Relaxed point defects in GeSi4ClH2 (C2/m)

Each is one defect in a periodic cell, named by the atoms that it adds and removes. Nearby atoms may have rearranged, and its site needn't be the most stable one. Unless it was free, the lattice is the bulk crystal's, which may come from another functional.

One Ge vacancy (Cl6Ge5H12Si24, charge -2), loosely relaxed in r2SCAN+rVV10:
47
Lattice="0.4606 -3.8835 -9.3881 -8.4995 -5.8252 -0.1276 -8.4995 5.8252 -0.1276" pbc="T T T"
Si -12.868 -5.858 -9.385
Si -12.867 -1.912 -9.383
Si -4.339 -3.886 -9.259
Ge -8.505 -5.855 -8.371
Ge -8.522 -1.925 -8.354
Si -9.831 -3.896 -8.194
Si -9.614 -7.986 -8.07
Si -9.626 0.211 -8.079
Si -7.745 1.937 -7.806
Si -14.327 -2.199 -7.531
Si -5.84 0.259 -7.412
Si -5.382 -3.882 -7.132
Si -6.65 -5.86 -6.881
Si -6.656 -1.911 -6.881
H -13.48 -2.604 -6.364
Cl -10.626 -3.921 -6.251
H -8.032 1.927 -6.3
Cl -10.572 -0.027 -6.182
H -5.019 0.68 -6.232
H -4.279 -3.872 -6.13
Cl -2.033 -1.908 -6.035
H -7.212 -5.878 -5.496
H -7.196 -1.889 -5.488
H -9.192 -1.99 -4.147
H -9.167 1.978 -4.148
H -9.022 -5.815 -3.965
Cl -14.397 -1.997 -3.578
H -12.083 -0.01 -3.492
H -12.078 -3.957 -3.369
Cl -5.862 -3.864 -3.442
Cl -5.869 0.036 -3.387
H -3.579 -1.866 -3.252
Si -9.726 -1.958 -2.755
Si -9.721 1.954 -2.763
Si -9.637 -5.825 -2.603
Si -11.009 0 -2.458
Si -10.985 -3.914 -2.357
Si -2.483 -1.918 -2.244
Si -6.549 -3.91 -1.456
Si -6.556 3.902 -1.458
Si -6.584 0.007 -1.414
Ge -7.928 -1.962 -1.194
Ge -7.945 1.962 -1.176
Ge -16.392 0 -1.08
Si -12.058 -0.003 -0.333
Si -3.423 -1.924 -0.078
Si -3.423 1.916 -0.064

One Ge vacancy (Cl6Ge5H12Si24, charge -4), loosely relaxed in r2SCAN+rVV10:
47
Lattice="0.4606 -3.8835 -9.3881 -8.4995 -5.8252 -0.1276 -8.4995 5.8252 -0.1276" pbc="T T T"
Si -12.918 -5.858 -9.425
Si -12.928 -1.901 -9.44
Si -4.425 -3.914 -9.342
Ge -8.655 -6.027 -8.414
Ge -8.659 -1.709 -8.389
Si -9.751 -3.869 -8.24
Si -9.442 0.757 -8.211
Si -1.089 -2.558 -8.109
Si -14.08 -2.092 -7.365
Si -5.48 -3.901 -7.218
Si -5.554 0.109 -7.213
Si -7.15 1.897 -7.119
Si -6.758 -5.878 -6.952
Si -6.748 -1.928 -6.944
Cl -10.582 -3.9 -6.277
H -13.035 -2.132 -6.289
Cl -10.481 0.187 -6.256
H -4.409 -3.911 -6.179
Cl -2.075 -2.051 -6.164
H -4.509 0.165 -6.141
H -7.281 -5.855 -5.55
H -7.274 1.91 -5.606
H -7.252 -1.947 -5.535
H -9.258 -1.951 -4.172
H -9.216 1.959 -4.152
H -9.162 -5.831 -4.121
H -12.126 -3.887 -3.543
Cl -14.46 -1.858 -3.5
H -12.122 0.003 -3.505
Cl -5.973 -3.957 -3.399
H -3.633 -1.949 -3.399
Cl -5.921 0.01 -3.412
Si -9.795 -1.969 -2.779
Si -9.78 1.975 -2.772
Si -9.733 -5.84 -2.738
Si -11.091 -3.925 -2.467
Si -11.055 0.005 -2.465
Si -2.605 -1.921 -2.318
Si -6.727 -4.004 -1.403
Si -6.698 0.001 -1.439
Si -6.724 3.989 -1.386
Ge -8.009 -1.985 -1.203
Ge -8.014 1.977 -1.176
Ge -8.224 -5.831 -0.864
Si -12.072 0.005 -0.321
Si -3.503 1.894 -0.155
Si -3.452 -1.919 -0.106

One Ge vacancy (Cl6Ge5H12Si24, charge -1, atomic moments summing to 0.4 μB), loosely relaxed in r2SCAN+rVV10:
47
Lattice="0.4606 -3.8835 -9.3881 -8.4995 -5.8252 -0.1276 -8.4995 5.8252 -0.1276" pbc="T T T"
Si -12.852 -5.844 -9.396
Si -12.853 -1.917 -9.392
Si -4.363 -3.895 -9.265
Ge -8.495 -5.854 -8.363
Ge -8.527 -1.911 -8.339
Si -9.839 -3.895 -8.175
Si -9.652 -7.96 -8.079
Si -9.654 0.217 -8.075
Si -7.7 1.933 -7.84
Si -14.291 -2.195 -7.526
Si -5.792 0.228 -7.399
Si -5.388 -3.885 -7.137
Si -6.661 -5.87 -6.861
Si -6.677 -1.913 -6.856
Cl -10.664 -3.932 -6.252
H -13.501 -2.645 -6.342
H -8.015 1.925 -6.343
Cl -10.541 0.029 -6.172
H -5.057 0.733 -6.203
H -4.299 -3.872 -6.12
Cl -2.003 -1.979 -6.039
H -7.213 -5.89 -5.475
H -7.197 -1.881 -5.458
H -9.176 -1.997 -4.147
H -9.135 1.986 -4.137
H -9.001 -5.813 -3.952
Cl -14.404 -1.998 -3.574
H -12.087 -0.007 -3.496
H -12.089 -3.969 -3.376
Cl -5.866 -3.862 -3.447
Cl -5.89 0.038 -3.39
H -3.582 -1.855 -3.253
Si -9.727 -1.958 -2.762
Si -9.717 1.955 -2.763
Si -9.638 -5.824 -2.6
Si -11.005 0 -2.472
Si -10.987 -3.912 -2.376
Si -2.48 -1.92 -2.252
Si -6.54 -3.887 -1.468
Si -6.558 3.885 -1.464
Si -6.599 0.01 -1.425
Ge -7.938 -1.958 -1.191
Ge -7.957 1.961 -1.161
Ge -16.369 0.008 -1.093
Si -12.036 0.002 -0.344
Si -3.432 -1.916 -0.088
Si -3.445 1.895 -0.088

One Ge vacancy (Cl6Ge5H12Si24, charge -3, atomic moments summing to 0.5 μB), loosely relaxed in r2SCAN+rVV10:
47
Lattice="0.4606 -3.8835 -9.3881 -8.4995 -5.8252 -0.1276 -8.4995 5.8252 -0.1276" pbc="T T T"
Si -12.929 -5.833 -9.447
Si -2.854 -5.769 -9.39
Si -12.86 -1.884 -9.427
Si -4.403 -3.97 -9.326
Ge -8.615 -5.962 -8.421
Ge -8.722 -1.646 -8.376
Si -9.768 -3.834 -8.246
Si -9.161 1.244 -8.19
Si -1.352 -2.241 -8.087
Si -14.143 -2.152 -7.427
Si -5.467 -3.971 -7.207
Si -5.547 -0.03 -7.235
Si -7.092 1.755 -7.052
Si -6.765 -5.933 -6.921
Si -6.783 -2.034 -6.95
Cl -10.588 -3.891 -6.287
H -13.171 -2.326 -6.299
H -4.4 -4.026 -6.164
Cl -2.326 -1.841 -6.222
H -4.525 0.149 -6.164
Cl -10.251 0.521 -6.242
H -7.311 1.801 -5.564
H -7.313 -5.924 -5.53
H -7.243 -2.012 -5.525
H -9.242 -1.954 -4.185
H -9.165 -5.863 -4.138
H -9.181 1.996 -4.133
H -12.136 -3.915 -3.575
Cl -14.471 -1.904 -3.515
H -12.132 0.005 -3.53
Cl -5.948 -3.948 -3.402
Cl -5.912 -0.057 -3.4
H -3.672 -1.989 -3.271
Si -9.749 -5.853 -2.761
Si -9.806 -1.967 -2.803
Si -9.76 1.957 -2.762
Si -11.091 -3.93 -2.509
Si -11.065 0.006 -2.491
Si -2.577 -1.951 -2.26
Si -6.667 -3.984 -1.408
Si -6.673 -0.037 -1.429
Si -6.721 3.929 -1.407
Ge -8.019 -2.013 -1.228
Ge -8.013 1.925 -1.143
Ge -8.182 -5.84 -0.934
Si -12.061 0.003 -0.34
Si -3.598 1.898 -0.237

One Si vacancy (Cl6Ge6H12Si23, charge +2), relaxed in r2SCAN+rVV10:
47
Lattice="0.4606 -3.8835 -9.3881 -8.4995 -5.8252 -0.1276 -8.4995 5.8252 -0.1276" pbc="T T T"
Si -13.004 -5.81 -9.452
Si -13.023 -1.951 -9.441
Ge -8.687 -5.904 -8.393
Ge -8.676 -1.872 -8.364
Ge -8.512 1.938 -8.422
Si -9.954 -3.885 -8.172
Si -1.499 -2.061 -8.057
Si -9.993 0.109 -8.149
Si -5.895 -3.894 -7.496
H -4.407 -3.92 -7.41
Si -13.979 -1.917 -7.267
Si -5.456 -0.018 -7.152
Si -6.896 -5.899 -6.806
Si -6.857 -1.871 -6.804
Si -6.73 1.935 -6.845
Cl -10.784 -3.885 -6.273
H -12.891 -1.886 -6.255
Cl -10.893 0.129 -6.298
Cl -2.409 -2.091 -6.209
H -4.38 -0.031 -6.129
H -7.32 1.908 -5.474
H -7.43 -5.893 -5.417
H -7.352 -1.858 -5.401
H -9.136 -5.851 -4.273
H -9.017 -1.725 -4.241
H -8.997 1.782 -4.221
H -12.113 -3.721 -3.649
H -12.173 0.001 -3.6
H -3.64 -2.094 -3.472
Cl -14.443 -2.006 -3.544
Cl -5.943 -3.835 -3.434
Si -9.779 -5.825 -2.928
Si -9.67 -1.816 -2.905
Si -9.669 1.838 -2.891
Si -10.952 -3.782 -2.716
Si -2.463 -2.032 -2.56
Si -11.098 0.007 -2.573
Si -6.696 -3.886 -1.506
Si -6.699 3.893 -1.493
Ge -8.067 -5.82 -1.286
Ge -8.022 -1.946 -1.187
Ge -8.028 1.957 -1.163
Cl -4.642 0.036 -1.066
Si -3.419 -2.197 -0.409
Si -12.088 0.007 -0.419
Si -6.854 0.005 -0.439
Si -3.431 2.17 -0.448

One Si vacancy (Cl6Ge6H12Si23, charge -2), loosely relaxed in r2SCAN+rVV10:
47
Lattice="0.4606 -3.8835 -9.3881 -8.4995 -5.8252 -0.1276 -8.4995 5.8252 -0.1276" pbc="T T T"
Si -12.987 -5.819 -9.469
Si -12.985 -1.95 -9.466
Ge -8.628 -5.887 -8.463
Ge -8.63 -1.879 -8.464
Ge -8.671 1.938 -8.443
Si -10.096 -7.799 -8.291
Si -10.102 0.028 -8.287
Si -9.907 -3.883 -8.188
Si -5.667 -3.877 -7.571
Si -14.045 -1.942 -7.336
Si -5.54 0 -7.211
Si -6.842 -5.818 -6.89
H -4.344 -3.877 -6.877
Si -6.844 -1.942 -6.887
Si -6.85 1.936 -6.895
H -13.002 -1.972 -6.272
Cl -10.789 0.004 -6.295
Cl -10.711 -3.885 -6.246
Cl -2.284 -1.964 -6.175
H -4.5 0.029 -6.144
H -7.29 -5.774 -5.467
H -7.288 -1.974 -5.461
H -7.388 1.923 -5.502
H -9.298 -5.828 -4.184
H -9.13 -1.869 -4.075
H -9.143 1.888 -4.074
H -11.978 -3.551 -3.601
H -3.485 -2.266 -3.47
Cl -14.508 -1.922 -3.51
H -12.013 -0.007 -3.508
Cl -5.999 -3.9 -3.385
Si -9.902 -5.824 -2.818
Cl -5.378 0.005 -2.849
Si -9.591 -1.885 -2.649
Si -9.599 1.893 -2.647
Si -11.04 -3.774 -2.463
Si -10.988 -0.001 -2.425
Si -2.545 -2.048 -2.333
Si -6.771 -3.861 -1.42
Si -6.778 3.865 -1.416
Ge -8.106 -5.823 -1.261
Ge -7.735 -1.696 -1.112
Ge -7.739 1.7 -1.111
Si -5.637 0.001 -0.579
Si -3.848 -1.819 -0.351
Si -3.844 1.819 -0.355
Si -12.121 -0.003 -0.343

One Si vacancy (Cl6Ge6H12Si23, charge -4), loosely relaxed in r2SCAN+rVV10:
47
Lattice="0.4606 -3.8835 -9.3881 -8.4995 -5.8252 -0.1276 -8.4995 5.8252 -0.1276" pbc="T T T"
Si -13.009 -1.902 -9.463
Si -13.038 -5.86 -9.439
Si -4.649 -3.89 -9.447
Ge -8.472 -5.798 -8.583
Ge -8.451 -1.979 -8.599
Ge -8.545 1.94 -8.456
Si -9.867 -7.716 -8.253
Si -9.89 -3.883 -8.279
Si -9.85 -0.065 -8.268
Si -13.999 -1.918 -7.325
Si -5.376 -3.882 -7.2
Si -5.51 -0.021 -7.139
Si -6.763 -5.775 -6.908
Si -6.772 -2.004 -6.887
Si -6.778 1.952 -6.864
Cl -10.643 -3.879 -6.296
H -12.932 -1.924 -6.283
Cl -10.602 -0.033 -6.282
H -4.374 -0.005 -6.185
Cl -2.104 -1.938 -6.135
H -4.454 -3.902 -6.022
H -7.429 -2.041 -5.552
H -7.364 -5.811 -5.539
H -7.395 2.028 -5.515
H -9.417 -1.963 -4.166
H -9.438 1.953 -4.181
H -9.313 -5.809 -4.147
Cl -6.265 0.018 -3.839
H -12.205 -3.942 -3.464
Cl -14.418 -1.926 -3.519
H -12.217 0.006 -3.524
Cl -5.935 -3.859 -3.381
H -3.694 -1.888 -3.348
Si -9.836 -5.819 -2.746
Si -9.792 -1.935 -2.716
Si -9.787 1.932 -2.724
Si -11.135 -0.001 -2.496
Si -11.13 -3.869 -2.428
Si -2.618 -1.958 -2.312
Si -6.806 3.699 -1.454
Si -6.809 -3.687 -1.442
Ge -7.773 -1.428 -1.392
Ge -7.76 1.432 -1.419
Ge -7.96 -5.82 -1.27
Si -12.193 -0.006 -0.377
Si -3.659 -1.877 -0.186
Si -3.679 1.878 -0.173

One Si vacancy (Cl6Ge6H12Si23, charge +1, atomic moments summing to 0.4 μB), relaxed in r2SCAN+rVV10:
47
Lattice="0.4606 -3.8835 -9.3881 -8.4995 -5.8252 -0.1276 -8.4995 5.8252 -0.1276" pbc="T T T"
Si -12.996 -5.824 -9.445
Si -12.968 -1.999 -9.403
Ge -8.657 -5.942 -8.46
Ge -8.553 1.859 -8.401
Si -9.943 -3.942 -8.16
Ge -8.665 -1.923 -8.21
Si -1.515 -2.112 -8.141
Si -10.01 0.008 -8.078
Si -5.767 -3.938 -7.65
H -4.278 -3.986 -7.6
Si -13.977 -1.992 -7.263
Si -5.458 -0.055 -7.15
Si -6.829 -5.91 -6.901
Si -6.746 -1.989 -6.8
Si -6.763 1.885 -6.839
Cl -10.766 -4.024 -6.254
Cl -2.423 -2.059 -6.284
H -12.917 -1.949 -6.219
Cl -10.893 0.151 -6.208
H -4.396 -0.029 -6.111
H -7.347 -5.78 -5.51
H -7.338 1.842 -5.46
H -7.136 -2.074 -5.365
H -8.98 -1.641 -4.269
H -9.163 -5.923 -4.223
H -9.063 1.926 -4.113
H -12 -3.62 -3.725
H -12.165 -0.071 -3.56
Cl -14.527 -2.089 -3.508
Cl -5.889 -3.948 -3.389
H -3.724 -1.944 -3.384
Si -9.804 -5.817 -2.88
Si -9.602 -1.753 -2.919
Si -9.792 1.956 -2.81
Si -10.882 -3.708 -2.744
Si -11.092 0.018 -2.534
Si -2.603 -1.937 -2.4
Cl -4.913 0.538 -1.568
Si -6.655 -3.911 -1.456
Si -6.742 3.878 -1.437
Ge -8.081 -5.814 -1.249
Ge -7.938 -1.919 -1.233
Ge -8.163 2.005 -1.064
Si -6.831 0.094 -0.562
Si -3.489 2.155 -0.533
Si -12.103 -0.032 -0.387
Si -3.529 -2.127 -0.25

One Si vacancy (Cl6Ge6H12Si23, charge -1, atomic moments summing to 0.5 μB), loosely relaxed in r2SCAN+rVV10:
47
Lattice="0.4606 -3.8835 -9.3881 -8.4995 -5.8252 -0.1276 -8.4995 5.8252 -0.1276" pbc="T T T"
Si -13.057 -5.872 -9.49
Si -13.055 -1.9 -9.469
Ge -8.528 1.939 -8.487
Ge -8.656 -5.775 -8.417
Ge -8.671 -1.993 -8.437
Si -9.894 -7.776 -8.185
Si -9.907 0.011 -8.2
Si -10.081 -3.888 -8.146
Si -5.557 -3.876 -7.629
Si -14.023 -1.902 -7.308
Si -5.524 -0.042 -7.205
Si -6.794 -5.76 -6.95
Si -6.809 -1.998 -6.973
H -4.275 -3.862 -6.853
Si -6.772 1.934 -6.877
H -12.964 -1.837 -6.264
Cl -10.681 0.059 -6.257
Cl -10.938 -3.883 -6.24
H -4.465 -0.12 -6.16
Cl -2.155 -2.017 -6.109
H -7.172 -5.555 -5.522
H -7.211 -2.181 -5.548
H -7.378 1.909 -5.513
H -9.262 -5.811 -4.214
H -9.228 -1.796 -4.164
H -9.242 1.797 -4.175
H -12.351 -0.037 -3.56
H -12.11 -3.788 -3.538
Cl -14.575 -2.171 -3.536
Cl -6.027 -3.643 -3.376
H -3.61 -2.005 -3.434
Si -9.793 -5.821 -2.818
Si -9.802 -1.842 -2.783
Si -9.823 1.841 -2.8
Si -11.254 -0.009 -2.552
Si -11.022 -3.826 -2.519
Si -2.53 -1.993 -2.406
Cl -5.432 0.019 -2.301
Si -6.858 3.649 -1.451
Si -6.845 -3.65 -1.435
Ge -7.955 -5.824 -1.306
Ge -8.048 -1.482 -1.194
Ge -8.064 1.482 -1.211
Si -12.247 -0.004 -0.401
Si -3.567 -1.991 -0.281
Si -4.806 0.005 -0.275
Si -3.554 1.993 -0.268

One Si vacancy (Cl6Ge6H12Si23, charge -3, atomic moments summing to 0.5 μB), loosely relaxed in r2SCAN+rVV10:
47
Lattice="0.4606 -3.8835 -9.3881 -8.4995 -5.8252 -0.1276 -8.4995 5.8252 -0.1276" pbc="T T T"
Si -13.036 -5.831 -9.483
Si -13.036 -1.938 -9.476
Ge -8.579 -5.848 -8.522
Ge -8.589 -1.924 -8.511
Ge -8.639 1.935 -8.452
Si -10.008 -7.766 -8.285
Si -10.021 -0.007 -8.29
Si -9.928 -3.89 -8.227
Si -5.532 -3.876 -7.428
Si -14.046 -1.927 -7.335
Si -5.534 -0.019 -7.211
Si -6.823 -5.791 -6.908
Si -6.828 -1.969 -6.898
Si -6.828 1.931 -6.899
H -4.436 -3.875 -6.41
Cl -10.716 -3.896 -6.271
H -12.992 -1.959 -6.281
Cl -10.768 0.002 -6.311
Cl -2.244 -1.961 -6.178
H -4.481 0.007 -6.159
H -7.33 -5.783 -5.502
H -7.327 -1.963 -5.489
H -7.378 1.918 -5.509
H -9.284 -5.824 -4.184
H -9.226 -1.86 -4.088
H -9.232 1.874 -4.089
H -12.049 -3.618 -3.608
H -3.558 -2.185 -3.491
Cl -14.535 -1.941 -3.514
H -12.106 -0.013 -3.504
Cl -6.017 -3.876 -3.377
Cl -5.271 0.02 -2.993
Si -9.895 -5.821 -2.819
Si -9.66 -1.902 -2.651
Si -9.674 1.911 -2.655
Si -11.077 -3.796 -2.495
Si -2.588 -2.022 -2.374
Si -11.051 -0.004 -2.446
Si -6.843 -3.761 -1.422
Si -6.844 3.768 -1.425
Ge -8.074 -5.822 -1.27
Ge -7.734 -1.508 -1.207
Ge -7.745 1.52 -1.207
Si -12.173 -0.002 -0.362
Si -5.297 0.003 -0.389
Si -3.774 -1.869 -0.318
Si -3.763 1.871 -0.311

One Cl vacancy (Cl5Ge6H12Si24, charge +1), loosely relaxed in r2SCAN+rVV10:
47
Lattice="0.4606 -3.8835 -9.3881 -8.4995 -5.8252 -0.1276 -8.4995 5.8252 -0.1276" pbc="T T T"
Si -12.949 -5.837 -9.395
Si -12.948 -1.927 -9.398
Si -4.461 -3.884 -9.263
Si -9.71 -3.884 -8.519
Ge -8.515 1.941 -8.383
Ge -8.495 -5.885 -8.32
Ge -8.488 -1.888 -8.325
Si -9.916 -7.793 -8.18
Si -9.909 0.018 -8.18
Si -13.909 -1.968 -7.232
Si -5.417 -3.882 -7.099
Si -5.408 0.03 -7.104
Si -6.682 -5.834 -6.767
Si -6.679 -1.932 -6.771
Si -6.736 1.941 -6.805
Cl -10.682 -0.013 -6.253
H -12.797 -2.02 -6.238
H -4.326 -3.883 -6.087
Cl -2.19 -1.944 -6.125
H -4.297 0.082 -6.109
H -7.312 -5.843 -5.415
H -7.301 -1.927 -5.416
H -7.32 1.94 -5.433
H -9.215 -5.809 -4.209
H -9.211 -1.956 -4.188
H -9.201 1.949 -4.187
H -12.208 -3.887 -3.564
H -12.233 0.002 -3.581
Cl -14.399 -1.952 -3.497
Cl -5.912 -3.848 -3.37
H -3.716 -1.941 -3.419
Cl -5.915 0.009 -3.374
Si -9.825 -5.821 -2.845
Si -9.84 -1.952 -2.834
Si -9.831 1.951 -2.835
Si -11.126 0.002 -2.585
Si -11.128 -3.894 -2.539
Si -2.623 -1.935 -2.409
Si -6.675 -3.9 -1.44
Si -6.674 0.004 -1.441
Si -6.67 3.911 -1.441
Ge -8.063 -5.821 -1.248
Ge -8.057 -1.935 -1.247
Ge -8.051 1.945 -1.248
Si -12.118 0 -0.41
Si -3.604 -1.932 -0.25
Si -3.61 1.932 -0.255

One Cl vacancy (Cl5Ge6H12Si24, charge -1), relaxed in r2SCAN+rVV10:
47
Lattice="0.4606 -3.8835 -9.3881 -8.4995 -5.8252 -0.1276 -8.4995 5.8252 -0.1276" pbc="T T T"
Si -12.919 -5.787 -9.442
Si -12.918 -1.978 -9.44
Si -4.439 -3.882 -9.299
Ge -8.604 -5.68 -8.381
Ge -8.606 -2.087 -8.375
Ge -8.533 1.941 -8.406
Si -9.846 -7.724 -8.206
Si -9.847 -0.043 -8.198
Si -10.097 -3.884 -7.757
Si -13.933 -1.932 -7.3
Si -5.446 -3.879 -7.151
Si -5.434 -0.002 -7.175
Si -6.752 -5.824 -6.875
Si -6.751 -1.938 -6.873
Si -6.722 1.944 -6.863
H -12.852 -1.951 -6.272
Cl -10.651 0.011 -6.263
H -4.359 -3.88 -6.134
Cl -2.156 -1.953 -6.143
H -4.356 0.014 -6.144
H -7.301 -5.833 -5.486
H -7.287 -1.93 -5.479
H -7.299 1.938 -5.486
H -9.21 -5.813 -4.201
H -9.22 -1.967 -4.208
H -9.207 1.955 -4.19
H -12.166 -3.884 -3.553
Cl -14.416 -1.949 -3.538
H -12.175 0 -3.518
Cl -5.908 -3.866 -3.406
H -3.669 -1.947 -3.404
Cl -5.879 0.005 -3.4
Si -9.8 -5.821 -2.827
Si -9.794 -1.934 -2.828
Si -9.792 1.929 -2.817
Si -11.09 -3.878 -2.523
Si -11.097 -0.004 -2.488
Si -2.583 -1.95 -2.385
Si -6.662 -3.865 -1.453
Si -6.671 0.002 -1.461
Si -6.666 3.872 -1.454
Ge -8.018 -5.821 -1.247
Ge -8.039 -1.935 -1.218
Ge -8.038 1.939 -1.209
Si -11.974 0 -0.286
Si -3.584 -1.95 -0.233
Si -3.586 1.951 -0.24

One interstitial Ge atom (Cl6Ge7H12Si24, charge -2), loosely relaxed in r2SCAN+rVV10:
49
Lattice="0.4606 -3.8835 -9.3881 -8.4995 -5.8252 -0.1276 -8.4995 5.8252 -0.1276" pbc="T T T"
Si -13.006 -5.811 -9.509
Si -12.92 -1.91 -9.548
Ge -8.726 -6.014 -8.393
Ge -8.678 -1.852 -8.405
Ge -8.604 1.942 -8.393
Si -9.901 -3.909 -8.293
Si -10.098 0.132 -7.91
Si -1.749 -2.197 -7.755
Si -5.404 -3.95 -7.398
Si -13.945 -1.906 -7.411
Si -5.503 -0.015 -7.23
Si -6.782 -5.816 -6.998
Si -6.724 -2.029 -6.993
Si -6.735 1.975 -6.908
Ge -3.108 -4.047 -6.656
Cl -10.859 -3.764 -6.423
H -12.882 -1.81 -6.367
H -4.384 -0.064 -6.247
Cl -1.737 -1.221 -5.8
Cl -9.317 -0.276 -5.747
H -7.191 -5.8 -5.562
H -7.158 -2.162 -5.577
H -7.236 2.055 -5.509
H -3.019 -4.067 -5.1
H -9.139 2.008 -4.258
H -9.185 -2.235 -4.167
H -9.171 -5.587 -4.131
H -12.179 -0.1 -3.689
Cl -14.529 -1.908 -3.59
Cl -6.226 0.002 -3.603
H -12.276 -3.902 -3.477
Cl -5.956 -3.9 -3.468
H -3.739 -1.848 -3.519
Si -9.86 1.969 -2.961
Si -9.847 -5.772 -2.819
Si -9.828 -2.021 -2.849
Si -11.096 -0.036 -2.671
Si -11.181 -3.878 -2.46
Si -2.641 -1.918 -2.515
Si -6.834 0.01 -1.595
Si -6.703 -3.861 -1.506
Si -6.767 3.892 -1.499
Ge -8.175 1.974 -1.267
Ge -8.088 -5.786 -1.228
Ge -8.126 -1.963 -1.209
Si -12.103 -0.008 -0.503
Si -3.536 -1.916 -0.332
Si -5.004 -0.043 -0.178
Si -3.687 1.921 -0.217

One interstitial Ge atom (Cl6Ge7H12Si24, charge -4), loosely relaxed in r2SCAN+rVV10:
49
Lattice="0.4606 -3.8835 -9.3881 -8.4995 -5.8252 -0.1276 -8.4995 5.8252 -0.1276" pbc="T T T"
Si -12.938 -1.929 -9.565
Si -13.023 -5.897 -9.538
Ge -8.704 -1.868 -8.41
Ge -8.764 1.779 -8.383
Ge -8.737 -6.045 -8.323
Si -9.919 -3.948 -8.296
Si -1.72 -2.191 -7.793
Si -10.239 -0.068 -7.812
Si -5.331 -3.919 -7.381
Si -14.005 -1.975 -7.45
Si -5.55 -0.035 -7.291
Si -6.715 -5.792 -6.992
Si -6.733 -2.076 -7.035
Si -6.833 1.909 -6.972
Cl -10.802 -3.915 -6.368
H -12.944 -1.981 -6.399
H -4.45 0.037 -6.291
Ge -3.247 -3.334 -6.064
H -3.986 -1.941 -5.743
H -7.096 -5.709 -5.557
H -7.11 -2.214 -5.603
Cl -8.968 -0.152 -5.565
Cl -0.579 -1.812 -5.495
H -7.087 1.957 -5.514
H -9.216 -2.239 -4.164
H -9.15 1.886 -4.189
H -9.188 -5.547 -4.15
H -12.212 -3.96 -3.683
H -3.623 -1.877 -3.702
H -12.196 -0.12 -3.655
Cl -14.511 -1.995 -3.591
Cl -6.004 -3.939 -3.452
Cl -6.129 -0.172 -3.549
Si -9.858 -5.799 -2.852
Si -9.89 1.935 -2.921
Si -9.871 -2.07 -2.846
Si -2.666 -1.936 -2.563
Si -11.113 -0.067 -2.631
Si -11.237 -3.933 -2.549
Si -6.82 -0.067 -1.558
Si -6.751 -3.955 -1.473
Si -6.795 3.825 -1.507
Ge -8.184 1.888 -1.257
Ge -8.15 -5.875 -1.202
Ge -8.169 -2.039 -1.188
Si -12.153 -0.065 -0.482
Si -3.526 -1.951 -0.379
Si -3.671 1.86 -0.301
Si -4.978 -0.092 -0.162

One interstitial Ge atom (Cl6Ge7H12Si24, charge +1, atomic moments summing to 0.4 μB), loosely relaxed in r2SCAN+rVV10:
49
Lattice="0.4606 -3.8835 -9.3881 -8.4995 -5.8252 -0.1276 -8.4995 5.8252 -0.1276" pbc="T T T"
Si -12.923 -5.849 -9.437
Si -12.905 -1.953 -9.384
Si -4.427 -3.9 -9.316
Ge -8.524 -1.969 -8.455
Ge -8.494 -5.83 -8.416
Ge -8.472 1.92 -8.421
Si -9.828 -7.791 -8.256
Si -9.882 -3.906 -8.22
Si -9.841 -0.014 -8.157
Si -5.452 -3.909 -7.183
Si -13.892 -1.937 -7.235
Si -5.518 0.012 -7.211
Si -6.727 -5.848 -6.825
Si -6.745 -1.972 -6.816
Si -6.728 1.98 -6.809
Cl -10.668 -3.917 -6.291
H -4.313 -3.926 -6.202
Cl -2.055 -1.979 -6.151
H -12.808 -1.919 -6.216
Cl -10.531 -0.032 -6.195
H -4.384 0 -6.139
H -7.559 -1.988 -5.556
H -7.318 -5.826 -5.455
H -7.334 1.95 -5.449
Ge -4.745 -1.624 -4.954
H -9.212 -5.879 -4.191
H -9.186 -1.974 -4.215
H -9.256 1.988 -4.228
H -12.172 -3.95 -3.552
H -12.185 -0.02 -3.56
Cl -14.322 -1.942 -3.529
Cl -5.994 0.153 -3.483
Cl -5.825 -3.863 -3.389
H -3.611 -1.846 -3.267
Si -9.806 -1.962 -2.86
Si -9.755 -5.829 -2.803
Si -9.801 1.918 -2.842
Si -11.083 -3.911 -2.538
Si -11.098 -0.021 -2.545
Si -2.491 -1.951 -2.237
Si -6.633 3.871 -1.486
Si -6.619 -3.865 -1.418
Si -6.678 -0.004 -1.439
Ge -7.962 -5.818 -1.26
Ge -8.027 -1.954 -1.276
Ge -8.022 1.947 -1.286
Si -12.081 -0.022 -0.391
Si -3.574 1.92 -0.261
Si -3.563 -1.954 -0.158

One interstitial Ge atom (Cl6Ge7H12Si24, charge -1, atomic moments summing to 0.5 μB), loosely relaxed in r2SCAN+rVV10:
49
Lattice="0.4606 -3.8835 -9.3881 -8.4995 -5.8252 -0.1276 -8.4995 5.8252 -0.1276" pbc="T T T"
Si -12.989 -5.811 -9.483
Si -12.946 -1.936 -9.486
Ge -8.56 -5.852 -8.493
Ge -8.626 -1.809 -8.504
Ge -8.553 1.956 -8.379
Si -9.872 -3.853 -8.307
Si -9.959 -7.783 -8.105
Si -10.069 0.153 -7.988
Si -5.453 -3.887 -7.339
Si -13.942 -1.91 -7.337
Si -5.482 -0.006 -7.208
Si -6.769 -1.971 -6.991
Si -6.75 -5.797 -6.948
Si -6.723 1.967 -6.859
Ge -3.178 -3.987 -6.6
Cl -10.749 -3.885 -6.408
H -12.85 -1.849 -6.322
H -4.374 -0.059 -6.214
Cl -9.992 -0.613 -5.956
Cl -1.718 -1.387 -5.943
H -7.29 -5.769 -5.558
H -7.303 -2.04 -5.601
H -7.292 1.989 -5.481
H -3.146 -3.976 -5.03
H -9.249 1.974 -4.31
H -9.221 -2.171 -4.186
H -9.233 -5.704 -4.146
Cl -14.445 -1.889 -3.596
H -12.204 -0.099 -3.643
Cl -6.079 -0.006 -3.63
Cl -5.876 -3.94 -3.453
H -12.26 -3.923 -3.442
H -3.762 -1.844 -3.372
Si -9.871 1.945 -2.957
Si -9.835 -5.803 -2.787
Si -9.831 -2.005 -2.842
Si -11.118 -0.036 -2.632
Si -11.151 -3.893 -2.443
Si -2.626 -1.936 -2.412
Si -6.743 0.024 -1.649
Si -6.671 -3.884 -1.516
Si -6.714 3.875 -1.525
Ge -8.036 -1.945 -1.309
Ge -8.112 1.95 -1.345
Ge -8.045 -5.814 -1.232
Si -12.101 -0.005 -0.467
Si -3.604 -1.921 -0.248
Si -3.658 1.928 -0.183
Si -5.011 -0.011 -0.108
